Relaxed structures from a DFT study of As on Si's site next to N on Si's site in Si (Fd-3m)

They can include metastable forms and reference structures, such as a clean host or a free molecule. Learned potentials proposed many of the starting structures, and made any amorphous part.

A periodic cell (AsNSi254), relaxed in HSE06:
256
Lattice="-10.8781 10.8781 10.8781 10.8781 -10.8781 10.8781 10.8781 10.8781 -10.8781" pbc="T T T"
Si 8.161 10.875 -8.154
Si 14.951 6.802 -6.803
Si 6.817 9.515 -6.78
Si 12.235 9.517 -6.798
Si 10.881 5.446 -5.428
Si 8.191 8.16 -5.408
Si 5.447 10.88 -5.435
Si 4.081 4.1 -4.059
Si 9.519 4.081 -4.078
Si 14.959 4.079 -4.08
Si 6.81 6.797 -4.075
Si 12.246 6.807 -4.063
Si 4.085 9.521 -4.078
Si 6.808 12.242 -4.076
Si 9.571 9.516 -4.029
Si 5.437 13.629 -2.752
Si 10.881 2.731 -2.712
Si 8.178 5.449 -2.709
Si 13.605 5.441 -2.717
Si 2.721 5.454 -2.705
Si 5.446 8.16 -2.719
Si 2.722 10.883 -2.722
Si 8.175 10.882 -2.708
Si 10.965 8.177 -2.632
Si 4.085 1.36 -1.361
Si 14.951 1.356 -1.357
Si 20.395 1.351 -1.351
Si 1.368 4.08 -1.351
Si 6.81 4.084 -1.362
Si 12.246 4.096 -1.351
Si 17.693 4.05 -1.376
Si 1.364 9.525 -1.357
Si 6.807 9.521 -1.358
Si 4.083 12.257 -1.378
Si 1.36 20.39 -1.361
Si 4.085 6.809 -1.349
Si 9.546 6.814 -1.345
Si 5.449 0.007 0
Si 16.31 -0.002 0.007
Si 2.727 2.717 0.003
Si 13.598 2.722 0.002
Si 19.041 2.708 0.006
Si 8.191 2.751 0.002
Si 0.012 5.435 0.006
Si 5.446 5.44 0.001
Si 16.345 5.407 -0.028
Si 10.965 5.526 0.018
Si 2.721 8.166 0.007
Si 8.169 8.165 0.007
Si -0.003 10.878 0.002
Si 5.439 10.885 -0.01
Si 2.717 13.602 -0.008
Si 2.712 19.026 0
Si 0.003 21.749 0.003
Si 4.075 -1.356 1.356
Si 14.953 -1.364 1.364
Si 1.36 1.36 1.36
Si 6.817 1.379 1.356
Si 12.235 1.361 1.358
Si 17.674 1.356 1.366
Si -1.359 4.079 1.358
Si 4.085 4.08 1.362
Si 9.571 4.13 1.357
Si 14.965 4.083 1.352
Si 1.364 6.801 1.366
Si 6.807 6.8 1.362
Si 12.385 6.923 1.368
Si 4.083 9.522 1.364
Si 9.531 9.525 1.366
Si 1.359 12.24 1.358
Si 6.8 12.238 1.354
Si 4.077 14.958 1.354
Si 1.341 17.658 1.356
Si -1.361 20.391 1.362
Si 5.432 -2.713 2.718
Si 16.327 -2.72 2.727
Si 2.718 0.001 2.721
Si 8.161 0.005 2.717
Si 13.596 0.001 2.721
Si 0 2.719 2.722
Si 5.447 2.723 2.722
Si 10.88 2.726 2.72
Si 16.315 2.722 2.719
Si 2.722 5.437 2.724
Si 13.601 5.441 2.716
Si 8.175 5.451 2.723
Si 5.439 8.148 2.727
Si -0.003 8.161 2.719
Si 10.919 8.195 2.725
Si 2.718 10.879 2.721
Si 8.157 10.879 2.72
Si -0.006 13.596 2.72
Si 5.436 13.595 2.712
Si 2.715 16.315 2.717
Si -0.004 19.028 2.722
Si 9.517 -4.07 4.071
Si 14.963 -4.08 4.079
Si 6.796 -1.353 4.075
Si 12.238 -1.359 4.079
Si -1.363 1.363 4.083
Si 4.081 1.362 4.08
Si 9.515 1.364 4.082
Si 14.959 1.361 4.082
Si 1.357 4.082 4.083
Si 6.808 4.083 4.084
Si 12.24 4.083 4.077
Si -1.377 6.807 4.071
Si 4.083 6.78 4.098
Si 9.544 6.815 4.072
Si 1.359 9.517 4.082
Si 6.8 9.512 4.079
Si -1.363 12.236 4.077
Si 4.078 12.238 4.079
Si 9.489 12.253 4.094
Si 1.355 14.96 4.082
Si 6.79 14.959 4.071
Si -1.363 17.667 4.084
Si 10.869 -5.418 5.448
Si 2.72 -2.717 5.442
Si 8.163 -2.714 5.427
Si 13.605 -2.717 5.436
Si 0.002 0.001 5.445
Si 5.437 0 5.442
Si 10.878 0.003 5.439
Si -2.727 2.731 5.436
Si 2.719 2.718 5.445
Si 13.597 2.726 5.437
Si -0.012 5.446 5.436
Si 10.879 5.44 5.438
Si -2.807 8.177 5.352
Si 2.717 8.15 5.443
Si 8.163 8.153 5.439
Si -0.006 10.879 5.437
Si 5.436 10.871 5.436
Si -2.721 13.596 5.438
Si 2.716 13.597 5.439
Si 8.138 13.607 5.448
Si -5.434 16.313 5.439
Si 5.433 16.313 5.427
Si 8.151 2.717 5.451
Si 5.437 5.407 5.47
Si 10.833 10.914 5.484
Si 14.96 4.13 6.746
Si -1.41 9.516 6.746
Si 6.815 -4.096 6.77
Si 12.246 -4.07 6.8
Si 4.087 -1.367 6.803
Si 9.519 -1.361 6.798
Si 1.362 1.358 6.802
Si 6.79 1.351 6.815
Si 12.235 1.364 6.802
Si 4.082 4.027 6.849
Si -1.361 4.081 6.798
Si 9.517 4.079 6.8
Si -4.094 6.814 6.771
Si 1.355 6.789 6.802
Si 6.801 6.787 6.803
Si 12.244 6.815 6.773
Si 4.077 9.513 6.8
Si 9.498 9.516 6.819
Si -4.095 12.231 6.773
Si 1.355 12.241 6.802
Si 6.79 12.229 6.8
Si 5.467 -2.747 8.127
Si -2.73 5.449 8.139
Si 13.594 5.451 8.142
Si -5.446 8.165 8.148
Si -0.031 8.16 8.126
Si -2.731 10.882 8.142
Si 10.869 -8.149 8.179
Si 8.165 -5.445 8.152
Si 10.89 -2.714 8.154
Si 2.723 -0.003 8.161
Si 8.156 -0.008 8.161
Si 5.421 2.633 8.246
Si 0.001 2.718 8.16
Si 10.866 2.716 8.166
Si 2.716 5.422 8.17
Si 8.148 5.419 8.169
Si 5.438 8.152 8.159
Si 10.878 8.153 8.154
Si -8.159 10.879 8.159
Si 2.715 10.875 8.156
Si 8.143 10.876 8.173
Si -5.434 13.598 8.154
Si 5.433 13.586 8.154
Si 4.123 -4.096 9.502
Si 9.547 -4.096 9.502
Si 6.815 -1.404 9.502
Si -1.334 1.353 9.534
Si 9.502 1.351 9.527
Si -4.078 4.084 9.507
Si 1.366 4.054 9.534
Si 6.784 4.052 9.533
Si 12.233 4.083 9.509
Si -6.801 6.8 9.51
Si -1.364 6.797 9.507
Si 4.077 6.791 9.52
Si 9.514 6.787 9.516
Si -4.081 9.52 9.51
Si 1.341 9.515 9.5
Si 6.788 9.513 9.529
Si -1.363 12.242 9.508
Si 1.507 -1.351 9.642
Si 4.071 1.212 9.642
Si 8.19 -2.747 10.85
Si 0.041 0.006 10.914
Si 8.071 2.633 10.896
Si -2.715 2.72 10.873
Si 2.714 2.678 10.914
Si -5.44 5.44 10.871
Si -0.001 5.435 10.873
Si 5.432 5.428 10.885
Si 10.847 5.407 10.88
Si -2.721 8.16 10.871
Si 2.712 8.159 10.868
Si 8.157 8.152 10.879
Si -0.004 10.881 10.87
Si 3.094 -2.602 10.996
Si 5.321 -0.374 10.996
N 4.514 -1.795 11.802
Si 6.815 -4.096 12.194
Si 9.514 -1.368 12.23
Si 6.675 1.212 12.246
Si 9.468 4.027 12.235
Si -1.38 4.1 12.236
Si 4.073 4.066 12.244
Si -4.09 6.809 12.232
Si 1.36 6.798 12.232
Si 6.797 6.791 12.24
Si -1.361 9.521 12.232
Si 1.314 1.406 12.316
Si 5.321 -2.602 13.223
Si 8.156 -5.437 13.59
As 2.735 -0.015 13.583
Si 8.156 -0.003 13.594
Si 5.403 2.678 13.603
Si -0.044 2.764 13.633
Si 2.719 5.44 13.598
Si 8.147 5.422 13.601
Si -2.734 5.454 13.596
Si 0.003 8.161 13.59
Si 4.071 -3.955 14.81
Si 6.675 -1.351 14.81
Si 6.79 -6.782 14.949
Si 1.314 -1.281 15.003
Si 4.001 1.406 15.003
Si 1.345 4.108 14.972
Si 6.783 4.054 14.951
Si 5.421 -5.352 16.23
Si 2.714 -2.683 16.276
Si 5.403 0.006 16.276
Si 2.684 2.764 16.361
Si 4.073 -1.354 17.664
Si 1.345 1.375 17.706
Si -1.359 4.078 17.676

A periodic cell (AsNSi254), relaxed in DD-r2SCAN (8.5% exact exchange):
256
Lattice="-10.8755 10.8755 10.8755 10.8755 -10.8755 10.8755 10.8755 10.8755 -10.8755" pbc="T T T"
Si 8.159 10.872 -8.152
Si 14.947 6.799 -6.801
Si 6.815 9.512 -6.779
Si 12.232 9.514 -6.797
Si 10.878 5.444 -5.427
Si 8.188 8.158 -5.407
Si 5.446 10.877 -5.434
Si 4.08 4.098 -4.058
Si 9.516 4.079 -4.077
Si 6.809 6.795 -4.074
Si 12.243 6.805 -4.062
Si 4.084 9.518 -4.078
Si 6.807 12.239 -4.075
Si 9.567 9.514 -4.029
Si 5.436 13.625 -2.751
Si 10.878 2.73 -2.712
Si 8.176 5.447 -2.709
Si 13.602 5.439 -2.717
Si 2.721 5.452 -2.704
Si 5.444 8.157 -2.718
Si 2.721 10.88 -2.721
Si 8.173 10.879 -2.708
Si 10.961 8.174 -2.633
Si 4.084 1.359 -1.361
Si 14.947 1.355 -1.357
Si 20.39 1.351 -1.351
Si 17.689 4.049 -1.376
Si 1.368 4.079 -1.351
Si 6.809 4.083 -1.361
Si 12.243 4.094 -1.351
Si 1.363 9.522 -1.357
Si 6.805 9.518 -1.358
Si 4.082 12.253 -1.378
Si 1.359 20.385 -1.361
Si 4.084 6.807 -1.35
Si 9.544 6.811 -1.345
Si 5.448 0.007 -0.001
Si 16.306 -0.002 0.006
Si 2.726 2.716 0.002
Si 8.188 2.749 0.001
Si 13.595 2.721 0.002
Si 19.036 2.707 0.005
Si 0.012 5.433 0.005
Si 5.444 5.438 0.001
Si 16.341 5.406 -0.028
Si 10.961 5.523 0.017
Si 2.72 8.163 0.006
Si 8.167 8.163 0.006
Si -0.003 10.875 0.002
Si 5.438 10.882 -0.01
Si 2.716 13.598 -0.008
Si 2.712 19.022 -0.001
Si 0.003 21.743 0.002
Si 4.074 -1.356 1.355
Si 14.95 -1.364 1.363
Si 1.359 1.359 1.36
Si 6.815 1.378 1.356
Si 12.232 1.36 1.357
Si 17.67 1.355 1.365
Si -1.359 4.077 1.357
Si 4.084 4.079 1.361
Si 9.567 4.128 1.357
Si 14.961 4.082 1.352
Si 1.363 6.799 1.365
Si 6.805 6.798 1.361
Si 12.381 6.92 1.367
Si 4.082 9.52 1.363
Si 9.529 9.522 1.365
Si 1.358 12.237 1.357
Si 6.798 12.235 1.353
Si 4.076 14.954 1.354
Si 1.341 17.654 1.356
Si -1.36 20.386 1.361
Si 5.431 -2.713 2.717
Si 16.323 -2.72 2.726
Si 2.718 0.001 2.72
Si 8.159 0.004 2.716
Si 13.593 0.001 2.72
Si 0 2.718 2.722
Si 5.446 2.722 2.721
Si 10.877 2.725 2.719
Si 16.311 2.721 2.718
Si 2.721 5.435 2.723
Si 8.173 5.449 2.722
Si 13.598 5.44 2.715
Si 5.438 8.146 2.726
Si -0.003 8.158 2.718
Si 10.916 8.192 2.724
Si 2.717 10.876 2.72
Si 8.155 10.876 2.719
Si -0.006 13.592 2.719
Si 5.435 13.591 2.711
Si 2.714 16.311 2.716
Si -0.004 19.024 2.721
Si 9.515 -4.07 4.07
Si 14.96 -4.08 4.078
Si 6.795 -1.354 4.074
Si 12.235 -1.359 4.078
Si -1.362 1.362 4.082
Si 4.08 1.362 4.079
Si 9.513 1.363 4.081
Si 14.955 1.36 4.081
Si 1.357 4.081 4.082
Si 6.807 4.081 4.082
Si 12.237 4.082 4.076
Si -1.376 6.805 4.069
Si 4.082 6.779 4.097
Si 9.541 6.813 4.072
Si 1.358 9.514 4.081
Si 6.798 9.51 4.078
Si -1.363 12.232 4.076
Si 4.077 12.234 4.078
Si 9.487 12.249 4.093
Si 1.355 14.956 4.081
Si 6.788 14.954 4.07
Si -1.363 17.663 4.082
Si 10.866 -5.418 5.446
Si 2.719 -2.717 5.44
Si 8.161 -2.714 5.426
Si 13.601 -2.717 5.435
Si 0.002 0 5.444
Si 5.435 -0.001 5.44
Si 10.876 0.003 5.437
Si -2.726 2.73 5.434
Si 2.718 2.717 5.444
Si 8.15 2.715 5.449
Si 13.593 2.725 5.436
Si -0.012 5.444 5.434
Si 10.877 5.438 5.436
Si 2.716 8.148 5.441
Si -2.805 8.174 5.352
Si 8.16 8.151 5.438
Si -0.006 10.876 5.436
Si 5.435 10.868 5.435
Si -2.72 13.593 5.436
Si 2.716 13.594 5.437
Si 8.136 13.603 5.446
Si -5.433 16.309 5.438
Si 5.432 16.308 5.426
Si 5.436 5.406 5.468
Si 10.832 10.91 5.481
Si 14.956 4.128 6.745
Si -1.409 9.514 6.745
Si 6.813 -4.095 6.768
Si 12.243 -4.07 6.798
Si 4.086 -1.367 6.801
Si 9.517 -1.362 6.796
Si 1.362 1.357 6.801
Si 6.789 1.35 6.813
Si 12.232 1.363 6.8
Si 4.08 4.026 6.847
Si -1.361 4.079 6.796
Si 9.514 4.077 6.798
Si -4.093 6.811 6.769
Si 1.355 6.787 6.8
Si 6.799 6.785 6.802
Si 12.241 6.813 6.772
Si 4.076 9.51 6.798
Si 9.496 9.514 6.817
Si -4.094 12.228 6.772
Si 1.355 12.237 6.8
Si 6.788 12.226 6.798
Si 4.08 14.953 6.796
Si 5.465 -2.747 8.125
Si -2.729 5.447 8.137
Si 13.59 5.449 8.14
Si -5.445 8.163 8.146
Si -0.031 8.158 8.125
Si -2.731 10.879 8.14
Si 10.866 -8.148 8.177
Si 8.163 -5.444 8.15
Si 10.887 -2.714 8.152
Si 2.722 -0.004 8.159
Si 8.154 -0.008 8.158
Si 5.42 2.633 8.242
Si 0.001 2.717 8.157
Si 10.864 2.715 8.163
Si 2.715 5.421 8.168
Si 8.146 5.418 8.166
Si 5.436 8.149 8.157
Si 10.875 8.151 8.152
Si -8.157 10.876 8.157
Si 2.714 10.872 8.154
Si 8.142 10.873 8.171
Si -5.433 13.595 8.152
Si 5.432 13.582 8.152
Si 4.122 -4.095 9.499
Si 9.545 -4.095 9.499
Si 6.814 -1.404 9.499
Si -1.334 1.353 9.532
Si 9.499 1.35 9.524
Si -4.077 4.083 9.504
Si 1.366 4.053 9.532
Si 6.782 4.05 9.53
Si 12.23 4.081 9.506
Si -6.8 6.798 9.508
Si -1.364 6.795 9.504
Si 4.076 6.789 9.517
Si 9.511 6.785 9.514
Si -4.08 9.518 9.508
Si 1.341 9.512 9.498
Si 6.787 9.51 9.526
Si -1.363 12.239 9.506
Si 1.506 -1.352 9.639
Si 4.07 1.213 9.639
Si 8.188 -2.747 10.848
Si 0.04 0.005 10.911
Si 8.071 2.633 10.893
Si -2.715 2.719 10.87
Si 2.714 2.678 10.911
Si -5.439 5.438 10.868
Si -0.001 5.433 10.87
Si 5.431 5.427 10.882
Si 10.845 5.406 10.877
Si 8.155 8.149 10.876
Si -2.72 8.157 10.868
Si 2.712 8.156 10.865
Si -0.004 10.877 10.867
Si 3.092 -2.603 10.992
Si 5.321 -0.373 10.992
N 4.515 -1.797 11.798
Si 6.814 -4.095 12.191
Si 9.512 -1.367 12.227
Si 6.674 1.213 12.242
Si 9.466 4.026 12.233
Si -1.38 4.098 12.233
Si 4.072 4.065 12.241
Si -4.089 6.807 12.229
Si 1.359 6.796 12.229
Si 6.795 6.789 12.237
Si -1.36 9.518 12.229
Si 1.313 1.405 12.311
Si 5.321 -2.602 13.221
Si 8.154 -5.436 13.586
As 2.73 -0.012 13.583
Si 8.154 -0.004 13.591
Si 5.402 2.678 13.599
Si -0.044 2.762 13.629
Si 2.718 5.438 13.595
Si 8.145 5.421 13.598
Si -2.734 5.452 13.592
Si 0.003 8.159 13.587
Si 4.07 -3.956 14.807
Si 6.674 -1.352 14.807
Si 6.789 -6.781 14.945
Si 6.781 4.053 14.947
Si 1.313 -1.283 14.999
Si 4.001 1.405 14.999
Si 1.345 4.106 14.968
Si 5.42 -5.352 16.227
Si 2.714 -2.684 16.272
Si 5.402 0.005 16.272
Si 2.684 2.762 16.357
Si 4.072 -1.354 17.659
Si 1.345 1.374 17.701
Si -1.358 4.077 17.671

A periodic cell (AsNSi254), relaxed in r2SCAN:
256
Lattice="-10.8885 10.8885 10.8885 10.8885 -10.8885 10.8885 10.8885 10.8885 -10.8885" pbc="T T T"
Si 8.168 10.885 -8.162
Si 14.965 6.807 -6.809
Si 6.823 9.524 -6.787
Si 12.247 9.525 -6.805
Si 10.891 5.451 -5.433
Si 8.198 8.167 -5.414
Si 5.452 10.89 -5.441
Si 4.085 4.103 -4.063
Si 9.528 4.084 -4.082
Si 6.816 6.803 -4.079
Si 12.258 6.813 -4.067
Si 4.088 9.529 -4.083
Si 6.815 12.254 -4.08
Si 9.579 9.525 -4.034
Si 5.443 13.641 -2.754
Si 10.891 2.733 -2.715
Si 13.618 5.446 -2.721
Si 2.724 5.458 -2.708
Si 8.185 5.454 -2.712
Si 5.451 8.167 -2.721
Si 2.725 10.893 -2.725
Si 8.183 10.892 -2.711
Si 10.974 8.183 -2.637
Si 4.089 1.361 -1.362
Si 14.965 1.357 -1.359
Si 20.415 1.352 -1.353
Si 1.369 4.084 -1.353
Si 6.816 4.088 -1.363
Si 12.258 4.099 -1.353
Si 17.71 4.054 -1.378
Si 4.088 6.815 -1.351
Si 1.365 9.533 -1.359
Si 6.813 9.529 -1.36
Si 4.086 12.268 -1.379
Si 1.361 20.41 -1.362
Si 9.555 6.82 -1.347
Si 5.454 0.007 -0.001
Si 16.326 -0.002 0.007
Si 2.729 2.719 0.002
Si 13.611 2.724 0.002
Si 19.059 2.71 0.005
Si 8.198 2.752 0.001
Si 0.012 5.439 0.005
Si 5.451 5.445 0.001
Si 16.36 5.412 -0.028
Si 10.974 5.529 0.017
Si 2.724 8.173 0.006
Si 8.177 8.173 0.006
Si -0.003 10.888 0.002
Si 5.444 10.895 -0.01
Si 2.72 13.614 -0.008
Si 2.715 19.045 -0.001
Si 0.003 21.769 0.002
Si 4.079 -1.358 1.357
Si 14.968 -1.365 1.365
Si 1.361 1.361 1.361
Si 6.823 1.379 1.357
Si 12.247 1.362 1.359
Si 17.691 1.357 1.367
Si -1.36 4.082 1.359
Si 4.088 4.084 1.363
Si 9.579 4.132 1.359
Si 14.979 4.086 1.353
Si 1.365 6.807 1.367
Si 6.813 6.806 1.363
Si 12.395 6.928 1.368
Si 4.087 9.531 1.365
Si 9.54 9.533 1.367
Si 6.806 12.249 1.355
Si 1.36 12.252 1.359
Si 4.081 14.972 1.355
Si 1.342 17.675 1.357
Si -1.362 20.41 1.363
Si 5.437 -2.716 2.72
Si 16.342 -2.723 2.729
Si 2.721 0.001 2.723
Si 8.168 0.004 2.719
Si 13.609 0.001 2.723
Si 0 2.721 2.725
Si 5.452 2.726 2.724
Si 10.89 2.728 2.723
Si 16.33 2.724 2.721
Si 2.725 5.442 2.726
Si 13.614 5.447 2.718
Si 8.183 5.455 2.726
Si -0.003 8.168 2.721
Si 5.444 8.156 2.729
Si 10.928 8.201 2.727
Si 2.721 10.889 2.723
Si 8.165 10.889 2.722
Si -0.006 13.608 2.723
Si 5.441 13.607 2.715
Si 2.718 16.33 2.719
Si -0.004 19.046 2.724
Si 9.526 -4.075 4.075
Si 14.977 -4.085 4.083
Si 6.803 -1.355 4.079
Si 12.249 -1.361 4.083
Si -1.364 1.363 4.087
Si 4.085 1.363 4.084
Si 9.524 1.365 4.086
Si 14.973 1.362 4.085
Si 1.358 4.086 4.087
Si 6.815 4.086 4.087
Si 12.252 4.087 4.08
Si -1.378 6.813 4.074
Si 4.086 6.787 4.101
Si 9.552 6.821 4.077
Si 1.36 9.525 4.085
Si 6.806 9.521 4.083
Si -1.365 12.247 4.08
Si 4.082 12.249 4.083
Si 9.499 12.264 4.097
Si 1.357 14.974 4.086
Si 6.796 14.972 4.075
Si -1.364 17.684 4.087
Si 2.722 -2.72 5.447
Si 8.171 -2.717 5.432
Si 13.618 -2.72 5.441
Si 5.442 -0.001 5.447
Si 10.889 0.003 5.444
Si -2.729 2.733 5.441
Si 13.61 2.728 5.442
Si 10.89 5.445 5.443
Si -0.011 5.451 5.441
Si -2.808 8.183 5.359
Si 2.72 8.158 5.448
Si 8.17 8.161 5.445
Si -0.006 10.889 5.442
Si 5.441 10.881 5.441
Si -2.723 13.609 5.443
Si 2.719 13.61 5.444
Si -5.44 16.328 5.445
Si 5.439 16.328 5.432
Si 10.879 -5.424 5.453
Si 0.002 0 5.45
Si 2.721 2.72 5.45
Si 8.159 2.719 5.455
Si 5.443 5.412 5.474
Si 10.845 10.923 5.487
Si 8.146 13.619 5.453
Si 6.821 -4.1 6.776
Si 12.258 -4.075 6.806
Si 4.091 -1.369 6.809
Si 9.528 -1.363 6.804
Si 1.363 1.358 6.809
Si 6.797 1.352 6.821
Si 12.247 1.365 6.808
Si -1.363 4.084 6.804
Si 9.526 4.082 6.807
Si 14.973 4.132 6.754
Si -4.098 6.82 6.778
Si 1.357 6.795 6.808
Si 6.807 6.794 6.81
Si 12.256 6.821 6.78
Si -1.411 9.525 6.754
Si 4.081 9.522 6.806
Si 9.507 9.525 6.825
Si -4.099 12.243 6.78
Si 6.796 12.241 6.806
Si 1.357 12.252 6.808
Si 4.085 14.97 6.804
Si 4.085 4.031 6.855
Si 5.472 -2.75 8.134
Si -2.732 5.454 8.147
Si 13.607 5.455 8.15
Si -0.031 8.167 8.135
Si -2.734 10.892 8.15
Si 10.879 -8.158 8.186
Si 8.172 -5.451 8.16
Si 10.9 -2.717 8.162
Si 2.725 -0.004 8.169
Si 8.164 -0.008 8.168
Si 0.001 2.72 8.167
Si 10.877 2.719 8.173
Si 2.718 5.427 8.178
Si 8.156 5.425 8.176
Si -5.451 8.173 8.155
Si 5.443 8.159 8.167
Si 10.888 8.161 8.162
Si -8.167 10.889 8.167
Si 2.717 10.885 8.164
Si 8.152 10.886 8.181
Si -5.44 13.611 8.162
Si 5.439 13.598 8.162
Si 5.427 2.636 8.252
Si 4.127 -4.1 9.51
Si 9.556 -4.1 9.511
Si 6.822 -1.405 9.51
Si -1.336 1.354 9.543
Si 9.511 1.352 9.536
Si -4.082 4.088 9.516
Si 1.367 4.058 9.543
Si 6.79 4.055 9.542
Si 12.245 4.086 9.518
Si -6.808 6.806 9.519
Si -1.366 6.803 9.516
Si 4.081 6.797 9.529
Si 9.522 6.794 9.525
Si -4.085 9.529 9.519
Si 1.342 9.524 9.509
Si 6.795 9.522 9.537
Si -1.364 12.253 9.518
Si 1.507 -1.354 9.65
Si 4.075 1.215 9.65
Si 8.198 -2.75 10.861
Si 0.04 0.005 10.923
Si 8.081 2.636 10.906
Si -2.718 2.722 10.883
Si 2.717 2.681 10.923
Si -5.446 5.445 10.881
Si -0.001 5.44 10.883
Si 5.437 5.433 10.895
Si 10.858 5.412 10.89
Si -2.723 8.167 10.881
Si 2.715 8.166 10.878
Si 8.165 8.159 10.889
Si -0.004 10.89 10.88
Si 3.093 -2.607 11.004
Si 5.328 -0.372 11.004
N 4.521 -1.8 11.811
Si 6.822 -4.1 12.205
Si 9.524 -1.369 12.242
Si 9.478 4.031 12.247
Si -1.381 4.103 12.247
Si -4.094 6.815 12.244
Si 1.361 6.804 12.243
Si -1.362 9.529 12.244
Si 6.682 1.215 12.257
Si 1.315 1.407 12.325
Si 4.077 4.07 12.255
Si 6.804 6.797 12.251
Si 5.328 -2.607 13.238
Si 8.164 -5.443 13.603
As 2.736 -0.015 13.596
Si 8.163 -0.004 13.607
Si 5.409 2.682 13.616
Si -0.044 2.765 13.645
Si 2.721 5.445 13.611
Si 8.155 5.427 13.614
Si -2.737 5.458 13.608
Si 0.003 8.169 13.603
Si 4.075 -3.961 14.825
Si 6.682 -1.354 14.825
Si 6.797 -6.789 14.963
Si 1.315 -1.286 15.018
Si 4.007 1.407 15.018
Si 1.346 4.111 14.986
Si 6.789 4.058 14.965
Si 5.427 -5.359 16.247
Si 2.717 -2.688 16.292
Si 5.409 0.005 16.292
Si 2.687 2.765 16.376
Si 4.077 -1.355 17.681
Si 1.346 1.375 17.722
Si -1.36 4.081 17.692
